Relaxed point defects in SrTeO4 (Pbcn)

Each is one defect in a periodic cell, named by the atoms that it adds and removes. Nearby atoms may have rearranged, and its site needn't be the most stable one. Unless it was free, the lattice is the bulk crystal's, which may come from another functional.

Sr in place of one O atom (O63Sr17Te16, charge -2), loosely relaxed in r2SCAN:
96
Lattice="11.2008 0 0 5.6004 0 -10.0589 0 13.1505 0" pbc="T T T"
O 9.679 5.591 -9.924
O 6.629 7.451 -9.855
O 12.938 0.435 -9.743
O 12.076 7.011 -9.676
O 7.394 0.851 -9.547
O 12.663 10.864 -9.414
O 12.33 4.331 -9.318
O 7.064 11.177 -9.308
Sr 8.241 3.719 -8.946
Te 5.593 5.664 -8.95
Sr 13.952 8.595 -8.919
Te 13.932 12.066 -8.843
Te 8.372 12.395 -8.79
Sr 11.437 2.093 -8.736
Te 11.104 5.577 -8.693
Sr 8.406 8.843 -8.718
Sr 5.333 2.044 -8.501
O 15.576 4.36 -8.311
O 15.071 10.748 -8.233
O 15.069 0.276 -7.985
O 4.721 7.131 -7.99
O 9.425 11.078 -8.033
O 9.542 0.697 -7.841
O 10.145 7.124 -7.808
O 10.196 4.251 -7.685
O 6.86 6 -7.259
O 12.898 12.576 -7.238
O 7.336 12.85 -7.157
O 12.279 6.027 -7.142
O 13.067 2.141 -6.969
O 7.488 2.429 -6.96
O 12.514 8.748 -6.817
O 7 8.716 -6.728
Sr 5.648 10.911 -6.499
Te 14.111 0.755 -6.305
Te 5.77 7.369 -6.324
Te 11.256 7.504 -6.265
Sr 11.209 10.966 -6.305
Te 8.522 1.019 -6.248
Sr 14.058 4.295 -6.18
O 4.311 1.949 -5.99
O 4.555 8.669 -5.791
Sr 8.562 4.398 -5.657
O 4.694 5.856 -5.7
O 10.086 8.808 -5.668
O 3.813 12.38 -5.49
O 9.716 2.182 -5.449
O 10.158 6.109 -5.353
O 9.474 12.618 -5.412
O 7.434 0.667 -4.674
O 13.147 0.707 -4.648
O 6.647 6.964 -4.621
O 12.251 7.086 -4.627
O 6.609 4.167 -4.492
O 12.819 11.039 -4.504
O 7.158 11.052 -4.489
O 12.359 4.404 -4.183
Sr 2.783 8.749 -4.073
Te 5.427 5.478 -3.891
Sr 8.285 8.789 -3.892
Sr 5.564 2.016 -3.762
Te 8.401 12.249 -3.832
O 4.149 4.062 -3.738
Te 11.119 5.721 -3.716
Te 2.846 12.186 -3.685
Sr 11.286 2.18 -3.459
O 4.097 6.706 -3.295
O 9.548 10.931 -3.262
O 9.847 4.432 -3.248
O 3.836 10.711 -3.095
O 4.183 0.185 -3.018
O 9.494 0.512 -2.858
O 10.042 7.193 -2.919
O 1.621 12.635 -2.31
O 6.3 5.551 -2.232
O 7.351 12.612 -2.228
O 12.056 6.066 -2.071
O 12.257 8.847 -2.146
Sr 2.943 4.915 -1.931
O 7.24 2.161 -1.813
O 6.824 8.828 -1.81
Sr 11.256 11.047 -1.418
Te 8.421 0.849 -1.254
Te 11.097 7.68 -1.302
Sr 5.47 11.206 -1.335
Te 2.748 1.381 -1.169
Sr 8.246 4.455 -1.216
Te 5.44 7.739 -1.201
O 1.505 2.937 -1.103
O 9.909 8.983 -0.764
O 9.639 2.086 -0.605
O 4.065 2.498 -0.377
O 9.969 6.274 -0.383
O 9.383 12.446 -0.412
O 4.558 9.134 -0.306
O 3.843 12.743 -0.24

Sr in place of one O atom (O63Sr17Te16, charge +3, atomic moments summing to 0.8 μB), loosely relaxed in r2SCAN:
96
Lattice="11.2008 0 0 5.6004 0 -10.0589 0 13.1505 0" pbc="T T T"
O 12.164 7.143 -9.752
O 12.907 0.408 -9.687
O 7.393 0.765 -9.67
O 6.558 7.131 -9.698
O 6.38 4.255 -9.479
O 12.458 4.435 -9.378
O 12.726 10.855 -9.396
O 7.173 11.111 -9.397
Sr 11.493 2.172 -8.926
Sr 8.376 3.156 -8.833
Te 11.245 5.69 -8.752
Te 5.502 5.788 -8.8
Sr 13.923 8.698 -8.823
Sr 8.388 8.828 -8.771
Te 13.933 12.104 -8.784
Te 8.403 12.349 -8.799
Sr 5.372 1.903 -8.726
O 15.114 10.842 -8.151
O 9.597 11.083 -8.198
O 10.144 4.391 -7.982
O 14.994 0.393 -7.901
O 9.425 0.76 -7.921
O 10.217 7.168 -7.892
O 4.553 7.278 -7.809
O 6.689 6.016 -7.22
O 12.345 6.088 -7.17
O 12.883 12.574 -7.169
O 7.34 12.727 -7.189
O 12.834 2.208 -6.892
O 7.237 2.303 -6.892
O 6.915 8.745 -6.759
O 12.485 8.829 -6.796
Te 13.976 0.869 -6.306
Te 11.269 7.553 -6.27
Sr 5.586 10.97 -6.318
Te 8.409 0.976 -6.238
Te 5.67 7.497 -6.213
Sr 11.162 10.98 -6.215
O 4.079 2.137 -5.882
Sr 13.914 4.35 -5.949
Sr 8.472 4.507 -5.752
O 10.026 8.785 -5.69
O 9.558 2.265 -5.593
O 4.619 5.958 -5.487
O 4.552 8.756 -5.477
O 10.23 6.081 -5.422
O 3.802 12.577 -5.368
O 9.445 12.666 -5.397
O 7.344 0.597 -4.661
O 12.951 0.623 -4.657
O 6.702 6.953 -4.623
O 12.274 7.137 -4.605
O 7.17 11.01 -4.426
O 12.706 11.018 -4.26
O 6.788 4.256 -4.128
O 12.401 4.431 -4.092
Sr 8.303 8.816 -3.861
Sr 5.581 2.088 -3.796
Te 5.528 5.567 -3.796
Te 8.379 12.241 -3.785
Sr 11.15 2.175 -3.692
Te 11.127 5.752 -3.74
Sr 2.792 8.824 -3.706
Te 2.75 12.273 -3.747
O 4.232 4.249 -3.557
O 9.842 4.463 -3.358
O 9.592 10.964 -3.251
O 3.926 11.015 -3.1
O 3.827 0.61 -2.888
O 4.346 6.898 -2.874
O 10.044 7.204 -2.9
O 9.411 0.552 -2.842
O 7.328 12.542 -2.162
O 6.445 5.889 -2.107
O 12.039 6.057 -2.057
O 1.706 12.732 -2.133
O 6.589 8.66 -1.994
O 1.632 2.313 -1.85
Sr 2.703 4.563 -1.808
O 1.133 8.78 -1.824
O 7.098 2.105 -1.742
Sr 8.283 4.354 -1.409
Te 2.806 0.994 -1.295
Te 5.444 7.403 -1.278
Te 11.057 7.585 -1.255
Sr 11.201 11.01 -1.346
Te 8.349 0.836 -1.224
Sr 5.545 10.908 -1.25
O 3.994 2.307 -0.667
O 4.22 8.673 -0.734
O 9.907 8.89 -0.669
O 9.501 2.158 -0.59
O 3.835 12.707 -0.369
O 4.461 5.905 -0.268
O 9.94 6.166 -0.324
O 9.42 12.533 -0.331

Sr in place of one Te atom (O64Sr17Te15, charge -4), loosely relaxed in r2SCAN:
96
Lattice="11.2008 0 0 5.6004 0 -10.0589 0 13.1505 0" pbc="T T T"
O 6.681 7.564 -9.993
O 7.364 0.52 -9.733
O 13.011 0.567 -9.683
O 12.24 7.068 -9.695
O 12.303 4.309 -9.488
O 7.233 10.928 -9.462
O 12.785 10.964 -9.401
O 7.247 3.974 -9.072
Sr 14.09 8.653 -8.961
Sr 11.202 2.17 -8.799
Sr 5.602 2.257 -8.8
Sr 5.601 5.643 -8.805
Te 11.202 5.61 -8.802
Te 8.4 12.203 -8.827
Te 14.001 12.207 -8.779
Sr 8.311 8.653 -8.643
O 15.158 3.973 -8.533
O 9.613 10.959 -8.204
O 10.103 4.309 -8.113
O 15.164 10.928 -8.142
O 15.04 0.521 -7.874
O 9.395 0.562 -7.925
O 10.163 7.068 -7.91
O 4.521 7.563 -7.615
O 12.299 5.994 -7.24
O 7.337 12.539 -7.208
O 12.922 12.589 -7.175
O 12.389 8.734 -6.959
O 12.739 2.162 -6.85
O 6.918 6.428 -6.946
O 7.036 2.068 -6.735
Sr 8.167 4.386 -6.661
O 6.911 9.038 -6.631
Sr 14.092 4.392 -6.46
Te 8.349 0.872 -6.282
Te 13.974 0.922 -6.278
Te 11.228 7.435 -6.307
Sr 11.199 10.882 -6.284
Te 5.71 7.654 -6.182
Sr 5.569 10.995 -6.196
O 9.546 2.149 -5.706
O 10.02 8.726 -5.735
O 3.962 2.177 -5.643
O 10.19 5.954 -5.455
O 4.581 6.056 -5.362
O 9.399 12.539 -5.44
O 3.831 12.606 -5.387
O 4.641 8.908 -5.286
O 12.318 7.081 -4.75
O 12.934 0.553 -4.652
O 7.33 0.48 -4.632
O 6.755 4.377 -4.465
O 12.369 4.359 -4.427
O 6.622 7.184 -4.444
O 12.819 10.977 -4.409
O 7.14 10.94 -4.247
Sr 5.638 2.247 -3.772
Sr 11.166 2.25 -3.775
Te 5.598 5.648 -3.767
Te 11.199 5.652 -3.781
Sr 2.8 8.703 -3.772
Sr 8.398 8.733 -3.782
Te 2.802 12.24 -3.774
Te 8.401 12.194 -3.773
O 9.655 10.936 -3.296
O 4.43 4.355 -3.116
O 10.04 4.38 -3.086
O 10.175 7.188 -3.101
O 3.982 10.974 -3.14
O 9.476 0.478 -2.916
O 3.873 0.55 -2.893
O 4.482 7.077 -2.795
O 12.157 8.91 -2.263
O 12.214 6.058 -2.184
O 1.773 12.605 -2.161
O 6.609 5.951 -2.092
O 7.403 12.545 -2.107
O 1.647 2.177 -1.909
O 7.266 2.156 -1.846
O 6.783 8.723 -1.816
Te 11.089 7.658 -1.363
Sr 11.232 10.997 -1.354
Te 2.831 0.92 -1.269
Te 8.458 0.876 -1.267
Sr 5.607 10.881 -1.271
Te 5.574 7.435 -1.239
Sr 2.71 4.391 -1.09
Sr 8.633 4.388 -0.889
O 9.893 9.043 -0.906
O 9.774 2.069 -0.813
O 4.066 2.159 -0.692
O 9.88 6.431 -0.601
O 4.415 8.734 -0.587
O 3.88 12.583 -0.373
O 4.504 5.991 -0.306
O 9.466 12.54 -0.339

Sr in place of one Te atom (O64Sr17Te15, charge -3, atomic moments summing to 0.8 μB), loosely relaxed in r2SCAN:
96
Lattice="11.2008 0 0 5.6004 0 -10.0589 0 13.1505 0" pbc="T T T"
O 6.68 7.527 -9.983
O 7.368 0.521 -9.731
O 12.996 0.566 -9.681
O 12.24 7.058 -9.693
O 7.237 10.934 -9.461
O 12.352 4.306 -9.44
O 12.779 10.961 -9.396
O 7.184 3.944 -9.105
Sr 14.082 8.664 -8.95
Sr 5.602 2.118 -8.802
Sr 11.201 2.161 -8.8
Te 11.202 5.6 -8.803
Sr 5.601 5.68 -8.803
Te 8.409 12.205 -8.827
Te 13.994 12.207 -8.78
Sr 8.32 8.664 -8.655
O 15.217 3.943 -8.501
O 10.053 4.307 -8.162
O 9.621 10.957 -8.21
O 15.162 10.934 -8.144
O 15.036 0.522 -7.875
O 9.409 0.56 -7.926
O 10.163 7.059 -7.914
O 4.523 7.529 -7.624
O 12.286 5.972 -7.227
O 7.341 12.555 -7.211
O 12.919 12.602 -7.174
O 12.397 8.724 -6.958
O 12.77 2.191 -6.868
O 6.917 6.401 -6.946
O 7.081 2.1 -6.768
O 6.911 9.024 -6.644
Sr 8.234 4.419 -6.52
Te 8.368 0.881 -6.285
Te 13.976 0.927 -6.278
Sr 14.061 4.412 -6.335
Te 11.227 7.436 -6.312
Sr 11.203 10.885 -6.288
Te 5.715 7.646 -6.187
Sr 5.572 10.993 -6.199
O 3.971 2.187 -5.656
O 9.564 2.158 -5.705
O 10.02 8.72 -5.735
O 10.191 5.947 -5.456
O 4.596 6.041 -5.368
O 3.834 12.618 -5.385
O 9.41 12.55 -5.434
O 4.631 8.892 -5.306
O 12.937 0.57 -4.654
O 12.316 7.07 -4.75
O 7.337 0.499 -4.643
O 6.629 7.181 -4.451
O 6.776 4.376 -4.429
O 12.381 4.356 -4.398
O 12.817 10.987 -4.406
O 7.145 10.952 -4.258
Sr 5.64 2.231 -3.782
Sr 11.163 2.233 -3.763
Te 5.604 5.652 -3.765
Te 11.196 5.656 -3.783
Sr 2.8 8.719 -3.773
Sr 8.399 8.749 -3.779
Te 2.801 12.25 -3.773
Te 8.4 12.207 -3.773
O 9.65 10.95 -3.284
O 4.418 4.352 -3.151
O 10.022 4.379 -3.121
O 10.171 7.184 -3.095
O 3.982 10.985 -3.142
O 9.466 0.498 -2.904
O 3.868 0.568 -2.892
O 4.483 7.065 -2.797
O 12.204 6.042 -2.18
O 12.17 8.893 -2.24
O 1.769 12.618 -2.161
O 6.608 5.942 -2.092
O 7.391 12.556 -2.112
O 1.635 2.187 -1.893
O 7.244 2.163 -1.846
O 6.783 8.716 -1.816
Te 11.087 7.647 -1.359
Te 2.83 0.927 -1.268
Te 8.437 0.883 -1.263
Sr 5.602 10.883 -1.266
Sr 11.23 10.995 -1.35
Sr 2.74 4.412 -1.213
Te 5.575 7.433 -1.236
Sr 8.567 4.42 -1.027
O 9.894 9.026 -0.896
O 9.726 2.102 -0.781
O 4.037 2.188 -0.677
O 9.883 6.402 -0.6
O 4.406 8.723 -0.59
O 3.884 12.598 -0.373
O 4.517 5.97 -0.32
O 9.462 12.556 -0.336

Te in place of one O atom (O63Sr16Te17, charge +2), loosely relaxed in r2SCAN:
96
Lattice="11.2008 0 0 5.6004 0 -10.0589 0 13.1505 0" pbc="T T T"
O 12.159 7.143 -9.761
O 6.516 7.406 -9.793
O 12.939 0.45 -9.65
O 7.29 0.623 -9.618
Te 8.279 3.725 -9.543
O 12.219 4.315 -9.438
O 7.172 11.019 -9.415
O 12.702 10.882 -9.266
Te 5.613 5.653 -8.912
Te 11.139 5.7 -8.907
Sr 14.024 8.671 -8.818
Sr 8.351 8.784 -8.814
Te 8.362 12.265 -8.762
Sr 11.353 2.04 -8.682
Te 13.953 12.128 -8.731
Sr 5.436 2.071 -8.475
O 9.772 4.336 -8.313
O 15.596 4.339 -8.299
O 9.61 10.998 -8.264
O 15.107 10.849 -8.08
O 10.079 7.054 -7.961
O 15.042 0.408 -7.865
O 9.424 0.591 -7.891
O 4.589 7.051 -7.904
O 12.154 5.925 -7.253
O 6.768 6.043 -7.219
O 7.35 12.613 -7.134
O 12.914 12.629 -7.104
O 12.892 2.247 -6.873
O 12.392 8.694 -6.931
O 6.829 8.792 -6.865
O 7.197 2.182 -6.674
Te 14.032 0.922 -6.274
Sr 14.066 4.423 -6.323
Te 5.685 7.443 -6.328
Te 11.17 7.456 -6.328
Sr 5.588 10.924 -6.261
Sr 11.194 10.918 -6.297
Te 8.456 0.9 -6.219
Sr 8.45 4.352 -6.054
O 4.135 2.174 -5.858
O 9.95 8.726 -5.791
O 9.696 2.163 -5.662
O 4.455 8.656 -5.647
O 4.727 5.9 -5.467
O 10.157 5.984 -5.446
O 9.488 12.577 -5.387
O 3.867 12.659 -5.28
O 6.744 7.08 -4.675
O 12.205 7.138 -4.689
O 7.444 0.531 -4.593
O 13.005 0.721 -4.62
O 7.202 10.971 -4.382
O 12.76 11.111 -4.304
O 7.057 4.339 -4.174
O 12.454 4.48 -4.229
Sr 5.722 2.094 -3.871
Te 5.758 5.603 -3.845
Te 11.112 5.716 -3.767
Sr 8.368 8.8 -3.813
Sr 2.784 8.87 -3.771
Te 8.434 12.189 -3.751
Te 2.756 12.376 -3.702
Sr 11.172 2.195 -3.634
O 4.587 4.212 -3.477
O 9.653 10.907 -3.253
O 9.956 4.37 -3.245
O 4.473 6.942 -2.959
O 10.014 7.144 -2.953
O 3.899 11.118 -2.998
O 9.504 0.471 -2.802
O 3.791 0.778 -2.754
Sr 2.83 4.894 -2.226
O 6.621 6.015 -2.143
O 12.045 6.101 -2.106
O 12.206 8.838 -2.059
O 7.391 12.506 -2.115
O 1.619 12.864 -2.141
O 6.661 8.781 -1.969
O 7.209 2.091 -1.796
O 1.672 2.498 -1.556
Te 5.516 7.483 -1.359
Sr 8.382 4.334 -1.267
Te 11.027 7.628 -1.297
Sr 11.196 11.018 -1.336
Te 8.419 0.822 -1.198
Te 2.73 0.996 -1.155
Sr 5.558 10.963 -1.152
O 4.255 8.714 -0.8
O 9.81 8.924 -0.801
O 9.616 2.095 -0.575
O 4.48 5.993 -0.453
O 9.978 6.19 -0.376
O 3.922 2.297 -0.338
O 9.413 12.473 -0.287
O 3.798 12.715 -0.342

Te in place of one O atom (O63Sr16Te17, charge +4), loosely relaxed in r2SCAN:
96
Lattice="11.2008 0 0 5.6004 0 -10.0589 0 13.1505 0" pbc="T T T"
O 6.887 7.04 -9.757
O 7.499 0.548 -9.692
O 12.187 7.233 -9.719
O 13.099 0.677 -9.648
O 6.853 4.15 -9.627
O 12.953 11.04 -9.603
Sr 5.66 1.969 -9.461
O 7.252 10.994 -9.403
O 12.527 4.553 -9.176
Sr 11.268 2.283 -8.926
Sr 8.41 8.838 -8.853
Te 14.104 12.284 -8.902
Te 6.023 5.574 -8.805
Te 11.188 5.789 -8.753
Sr 13.971 8.796 -8.763
Te 8.491 12.234 -8.843
O 15.328 11.019 -8.35
O 9.696 10.99 -8.241
O 10.066 4.464 -8.092
O 9.453 0.6 -7.873
O 15.152 0.572 -7.869
O 4.64 3.643 -7.854
O 10.101 7.246 -7.907
O 4.431 7.056 -7.734
O 12.989 12.577 -7.289
O 7.352 12.604 -7.23
O 12.21 6.279 -7.15
O 6.972 2.145 -7.041
O 12.964 2.223 -6.885
O 6.67 8.589 -6.948
O 12.345 8.973 -6.909
Sr 13.704 4.565 -6.521
Te 8.357 0.82 -6.281
Te 13.984 0.8 -6.339
Te 5.532 3.2 -6.285
Te 11.156 7.72 -6.282
Sr 5.588 11.003 -6.315
Sr 11.191 11.098 -6.263
Te 5.331 7.581 -6.186
Sr 8.788 4.455 -5.962
O 9.428 2.178 -5.677
O 9.933 8.973 -5.705
O 4.189 2.057 -5.567
O 4.287 8.889 -5.496
O 4.597 5.837 -5.448
O 10.11 6.301 -5.361
O 3.794 12.547 -5.423
O 9.332 12.564 -5.345
O 6.592 7.069 -4.754
O 7.202 0.61 -4.744
O 12.924 0.555 -4.727
O 12.204 7.314 -4.634
O 12.356 4.504 -4.472
O 6.91 4.36 -4.336
O 12.705 10.942 -4.318
O 7.04 11.028 -4.27
Te 5.634 5.601 -3.761
Te 11.2 5.798 -3.806
Sr 8.375 8.79 -3.778
Te 2.729 12.191 -3.774
Sr 11.162 2.247 -3.679
Te 8.266 12.285 -3.711
Sr 2.782 8.788 -3.519
O 9.93 4.491 -3.398
Sr 5.59 2.042 -3.181
O 4.494 4.251 -3.235
O 3.963 10.973 -3.177
O 3.767 0.522 -2.967
O 9.292 0.665 -2.977
O 9.414 11.034 -3.007
O 4.513 6.993 -2.924
O 10.106 7.121 -2.743
O 6.65 6.011 -2.166
O 12.249 6.032 -2.176
O 1.728 12.59 -2.131
O 7.197 12.854 -2.141
O 6.726 8.733 -1.947
O 1.569 2.146 -1.768
O 1.159 8.788 -1.738
O 7.152 2.411 -1.507
Sr 2.845 4.393 -1.424
Te 2.84 0.876 -1.3
Te 8.403 1.064 -1.278
Sr 8.458 4.58 -1.271
Te 5.547 7.478 -1.295
Sr 5.634 10.931 -1.347
Te 11.231 7.453 -1.179
Sr 11.142 10.924 -1.179
O 9.69 2.38 -1.058
O 4.115 2.161 -0.873
O 4.274 8.731 -0.827
O 10.034 8.649 -0.476
O 4.573 5.977 -0.363
O 3.934 12.606 -0.408
O 9.584 12.838 -0.416
O 10.331 5.877 -0.152

Te in place of one O atom (O63Sr16Te17, charge +6), loosely relaxed in r2SCAN:
96
Lattice="11.2008 0 0 5.6004 0 -10.0589 0 13.1505 0" pbc="T T T"
O 6.611 7.084 -9.775
O 12.146 7.107 -9.807
O 12.946 0.419 -9.676
O 7.302 0.636 -9.617
O 12.273 4.323 -9.402
O 12.671 10.893 -9.32
O 7.135 11.042 -9.335
Te 8.37 3.548 -8.998
Sr 13.88 8.734 -8.929
Sr 5.333 1.931 -8.77
Sr 11.522 2.05 -8.754
Te 11.217 5.707 -8.848
Sr 8.407 8.768 -8.77
Te 13.962 12.103 -8.792
Te 8.411 12.258 -8.819
Te 5.418 6.016 -8.75
O 4.918 4.298 -8.477
O 9.624 10.977 -8.307
O 15.129 10.797 -8.228
O 9.877 4.236 -8.094
O 15.107 0.31 -7.883
O 9.617 0.534 -7.94
O 10.153 7.043 -7.921
O 4.471 7.302 -7.758
O 7.718 2.556 -7.537
O 6.683 6.087 -7.299
O 12.255 5.943 -7.221
O 7.417 12.815 -7.2
O 12.964 12.605 -7.143
O 12.993 2.225 -6.908
O 12.508 8.702 -6.865
O 6.906 8.774 -6.768
Sr 11.265 10.919 -6.361
Sr 5.592 11.031 -6.417
Te 8.682 0.871 -6.304
Te 14.095 0.871 -6.299
Te 11.26 7.482 -6.295
Sr 14.049 4.317 -6.052
Te 5.689 7.553 -6.14
O 4.238 2.101 -5.915
O 10.023 8.746 -5.79
O 9.703 2.271 -5.726
Sr 8.474 4.476 -5.724
O 4.671 5.986 -5.499
O 10.222 6.024 -5.46
O 4.585 8.815 -5.42
O 9.583 12.607 -5.383
O 3.869 12.616 -5.255
O 7.483 0.74 -4.82
O 13.012 0.714 -4.659
O 6.767 6.925 -4.63
O 12.254 7.103 -4.623
O 7.198 11.094 -4.543
O 12.691 11.09 -4.288
O 6.832 4.2 -4.122
O 12.44 4.413 -4.136
Sr 8.325 8.85 -3.909
Sr 5.628 1.997 -3.785
Te 5.581 5.522 -3.824
Te 11.124 5.692 -3.782
Te 8.407 12.251 -3.797
Sr 2.776 8.891 -3.734
Te 2.69 12.356 -3.718
Sr 11.179 2.168 -3.601
O 4.292 4.192 -3.641
O 9.848 4.402 -3.383
O 9.537 10.947 -3.186
O 9.394 0.557 -2.885
O 4.352 6.858 -2.927
O 10.017 7.156 -2.948
O 3.812 11.147 -2.925
O 3.727 0.842 -2.73
O 7.268 12.607 -2.243
O 1.546 12.878 -2.156
O 6.448 5.868 -2.116
Sr 2.758 4.712 -2.008
O 11.958 5.982 -2.045
O 6.6 8.674 -2.031
O 1.133 8.748 -1.893
O 7.069 2.118 -1.703
O 1.602 2.486 -1.556
Sr 8.306 4.32 -1.363
Te 5.444 7.412 -1.362
Te 11.037 7.58 -1.345
Sr 11.181 10.999 -1.325
Te 8.335 0.839 -1.247
Te 2.639 0.997 -1.188
Sr 5.542 10.928 -1.21
O 4.208 8.641 -0.779
O 9.549 2.135 -0.695
O 9.919 8.877 -0.708
O 9.389 12.513 -0.381
O 3.791 12.772 -0.383
O 4.409 5.865 -0.302
O 9.922 6.218 -0.26
O 3.779 2.408 -0.098

Te in place of one O atom (O63Sr16Te17, charge -2), loosely relaxed in r2SCAN:
96
Lattice="11.2008 0 0 5.6004 0 -10.0589 0 13.1505 0" pbc="T T T"
O 6.208 4.254 -10.032
O 7.473 0.522 -9.656
O 6.571 7.027 -9.733
O 7.375 10.886 -9.737
O 13.086 0.677 -9.633
O 12.191 7.113 -9.584
O 12.137 4.351 -9.414
O 12.811 11.081 -9.377
Sr 5.609 2.057 -9.116
Te 5.177 5.503 -9.064
Sr 8.331 8.7 -8.98
Sr 13.989 8.797 -8.954
O 14.909 4.36 -8.877
Te 8.466 12.076 -8.838
Sr 11.159 2.158 -8.695
Te 11.079 5.689 -8.718
Te 14.047 12.302 -8.749
O 9.671 10.763 -8.334
O 15.516 7.025 -8.074
O 15.186 10.99 -8.139
O 9.88 4.458 -8.016
O 9.597 0.278 -7.883
O 15.109 0.609 -7.828
O 10.117 7.235 -7.838
O 7.257 2.948 -7.39
O 7.323 12.263 -7.36
O 12.189 6.049 -7.15
O 12.963 12.691 -7.159
O 12.442 8.843 -6.953
O 6.826 8.969 -6.979
O 12.851 2.262 -6.891
Te 6.184 4.436 -6.754
Sr 13.99 4.468 -6.395
Te 5.668 7.584 -6.417
Sr 11.185 11.044 -6.382
Te 8.448 0.834 -6.285
Te 11.242 7.609 -6.287
Te 14.006 0.984 -6.233
Sr 5.587 11.009 -6.203
Sr 8.951 4.209 -5.705
O 4.42 8.788 -5.744
O 9.822 1.96 -5.613
O 3.984 2.231 -5.558
O 10.116 8.899 -5.6
O 9.281 12.424 -5.38
O 3.8 12.619 -5.37
O 10.185 6.209 -5.349
O 4.431 5.845 -5.128
O 12.37 7.171 -4.728
O 12.923 0.61 -4.631
O 7.222 0.428 -4.489
O 12.344 4.394 -4.457
O 6.652 7.086 -4.448
O 12.728 11.001 -4.333
O 7.027 10.849 -4.154
O 6.871 4.33 -4.096
Te 11.286 5.76 -3.787
Sr 2.887 8.753 -3.792
Te 2.757 12.258 -3.761
Te 5.595 5.671 -3.651
Sr 8.378 8.7 -3.745
Te 8.267 12.158 -3.718
Sr 5.546 2.21 -3.56
Sr 11.198 2.198 -3.492
O 9.981 4.517 -3.271
O 3.957 10.973 -3.185
O 9.487 10.897 -3.134
O 10.315 7.296 -2.966
O 9.429 0.442 -2.902
O 3.853 0.541 -2.87
O 4.519 4.378 -2.844
O 4.549 7.169 -2.753
O 12.326 6.069 -2.201
O 1.748 12.658 -2.14
O 6.616 6.022 -1.975
O 7.377 12.538 -1.988
O 7.221 2.154 -1.808
O 1.342 8.786 -1.821
O 1.684 2.186 -1.742
O 6.913 8.742 -1.665
Sr 11.237 10.998 -1.397
Te 8.441 0.882 -1.277
Te 11.259 7.571 -1.279
Sr 5.619 10.928 -1.279
Te 2.892 0.888 -1.204
Sr 8.311 4.358 -1.183
Te 5.616 7.501 -1.171
Sr 2.787 4.412 -1.118
O 9.733 2.169 -0.958
O 4.109 2.167 -0.65
O 10.107 8.901 -0.705
O 9.979 6.214 -0.632
O 4.452 8.833 -0.648
O 3.936 12.572 -0.395
O 9.55 12.659 -0.291
O 4.414 6.134 -0.228

Te in place of one O atom (O63Sr16Te17, charge -4), loosely relaxed in r2SCAN:
96
Lattice="11.2008 0 0 5.6004 0 -10.0589 0 13.1505 0" pbc="T T T"
O 6.37 4.152 -10.004
O 7.332 0.436 -9.79
O 6.751 7.19 -9.804
O 7.39 10.869 -9.758
O 13.027 0.677 -9.622
O 12.078 7.265 -9.58
O 12.802 11.101 -9.375
Sr 5.514 1.967 -9.272
O 12.171 4.457 -9.338
Te 5.36 5.344 -8.981
Sr 13.948 8.866 -8.961
O 15.045 4.215 -8.878
Sr 8.364 8.759 -8.947
Te 8.385 12.127 -8.848
Te 11.071 5.793 -8.692
Te 14.001 12.354 -8.732
Sr 10.995 2.301 -8.63
O 9.65 10.873 -8.309
O 15.167 11.074 -8.107
O 9.882 4.584 -7.95
O 9.454 0.396 -7.911
O 15.017 0.695 -7.791
O 7.635 2.4 -7.8
O 10.114 7.317 -7.776
O 15.278 7.352 -7.68
O 7.196 12.4 -7.433
O 6.5 9.123 -7.332
O 12.244 6.182 -7.167
O 12.886 12.716 -7.157
O 12.397 8.996 -6.979
O 12.743 2.308 -6.915
Te 6.288 3.534 -6.66
Sr 14.053 4.515 -6.469
Te 5.548 7.696 -6.54
Te 8.338 1.062 -6.396
Te 11.306 7.71 -6.254
Sr 11.101 11.129 -6.255
Te 13.878 1.034 -6.219
Sr 5.588 11.107 -6.084
O 9.79 2.198 -5.859
Sr 8.87 4.485 -5.535
O 10.116 8.928 -5.538
O 3.707 2.294 -5.386
O 4.617 8.835 -5.394
O 9.232 12.475 -5.382
O 3.736 12.689 -5.386
O 4.916 5.232 -5.274
O 10.343 6.265 -5.323
O 12.782 0.54 -4.655
O 12.477 7.288 -4.717
O 6.83 0.096 -4.381
O 12.551 4.486 -4.447
O 7.049 6.753 -4.42
O 12.797 10.934 -4.378
O 7.149 10.62 -4.228
Te 11.451 5.809 -3.773
Te 8.198 12.106 -3.804
Te 2.733 12.256 -3.787
Sr 5.583 2.12 -3.666
O 7.209 4.156 -3.687
Te 5.884 5.492 -3.65
Sr 11.11 2.183 -3.622
Sr 8.433 8.636 -3.605
Sr 2.993 8.787 -3.57
O 10.174 4.526 -3.279
O 4.009 11.057 -3.189
O 9.521 10.967 -3.135
O 9.244 0.528 -3.006
O 3.78 0.584 -2.895
O 4.686 7.032 -2.919
O 10.379 7.239 -2.919
O 4.717 4.319 -2.768
O 1.268 6.141 -2.196
O 1.719 12.599 -2.176
O 6.694 6.039 -1.855
O 1.205 8.902 -1.91
O 7.41 12.397 -1.935
O 1.591 2.155 -1.844
O 7.046 2.076 -1.73
O 6.826 8.788 -1.677
Te 8.337 0.845 -1.318
Te 5.575 7.479 -1.252
Sr 11.163 11.008 -1.327
Te 2.812 0.895 -1.25
Sr 8.334 4.332 -1.194
Sr 2.834 4.393 -1.25
Te 11.294 7.587 -1.222
Sr 5.569 10.947 -1.213
O 9.625 2.169 -1.07
O 4.284 8.78 -0.902
O 10.028 8.858 -0.723
O 3.966 2.189 -0.615
O 10.114 6.153 -0.548
O 3.892 12.621 -0.389
O 9.542 12.737 -0.262
O 4.396 6.148 -0.233
